Relaxed point defects in Zr3C2N (P-3m1)

Each is one defect in a periodic cell, named by the atoms that it adds and removes. Nearby atoms may have rearranged, and its site needn't be the most stable one. Unless it was free, the lattice is the bulk crystal's, which may come from another functional.

One interstitial N atom (C24N13Zr36), relaxed in r2SCAN with the lattice free:
73
Lattice="-3.3209 -5.752 8.0982 -6.6419 0 -8.0982 3.3209 -5.752 -8.0982" pbc="T T T"
N -3.491 -5.855 -12.068
Zr -1.659 -4.795 -10.872
Zr -3.34 -7.662 -10.781
Zr -4.987 -4.819 -10.782
C -4.991 -6.72 -9.483
C -1.658 -6.694 -9.53
C -3.304 -3.846 -9.53
Zr -4.978 -8.605 -8.113
Zr -3.314 -5.75 -8.121
Zr -0.004 -5.75 -8.121
Zr -4.977 -2.899 -8.12
C -4.98 -10.547 -6.766
C -6.657 -7.657 -6.713
C -3.306 -7.653 -6.719
C -0.002 -7.67 -6.722
C -4.977 -4.792 -6.722
C -1.659 -4.795 -6.728
C 1.64 -4.792 -6.719
C -6.644 -1.939 -6.713
C -3.311 -1.939 -6.719
N -4.98 -10.547 -5.358
Zr -6.762 -9.519 -5.429
Zr -3.199 -9.517 -5.429
Zr -4.978 -6.706 -5.414
Zr -1.642 -6.69 -5.442
Zr 1.656 -6.714 -5.414
Zr -6.648 -3.86 -5.434
Zr -3.309 -3.862 -5.442
Zr -0.026 -3.832 -5.442
Zr -4.979 -1.1 -5.429
N -1.642 -8.618 -4.068
N -0.013 -5.763 -4.056
N -6.645 -5.733 -4.054
N -3.32 -5.736 -4.056
N -4.979 -2.898 -4.068
N -1.644 -2.885 -4.056
N -4.982 -8.43 -3.969
N -3.146 -0.099 -3.969
Zr -1.656 -10.569 -2.683
Zr -6.622 -7.657 -2.683
Zr -3.337 -7.652 -2.684
Zr -0.015 -7.675 -2.674
Zr -8.301 -4.795 -2.673
Zr -4.975 -4.778 -2.674
Zr -1.659 -4.795 -2.677
Zr -3.295 -1.912 -2.684
Zr 0.014 -1.931 -2.674
C -3.335 -9.596 -1.432
C 0.006 -9.589 -1.388
C -8.302 -6.708 -1.388
C -4.981 -6.698 -1.385
C -1.657 -6.709 -1.4
C -6.643 -3.839 -1.388
C -3.318 -3.839 -1.4
C -0.002 -3.836 -1.4
C -1.647 -0.965 -1.385
Zr -4.98 -8.636 -0.023
Zr -1.679 -8.621 -0.022
Zr -6.62 -5.766 -0.015
Zr -3.32 -5.753 -0.004
Zr 0.002 -5.753 -0.004
Zr -4.963 -2.864 -0.022
Zr -1.659 -2.877 -0.004
Zr -0.02 -0.012 -0.015
C -3.319 -7.674 1.376
C -4.96 -4.787 1.386
C -1.659 -4.795 1.383
Zr -4.975 -6.716 2.684
Zr -1.676 -6.694 2.664
Zr -3.295 -3.83 2.664
N -1.677 -8.62 4.03
N -3.299 -5.759 4.044
N -1.674 -2.892 4.044
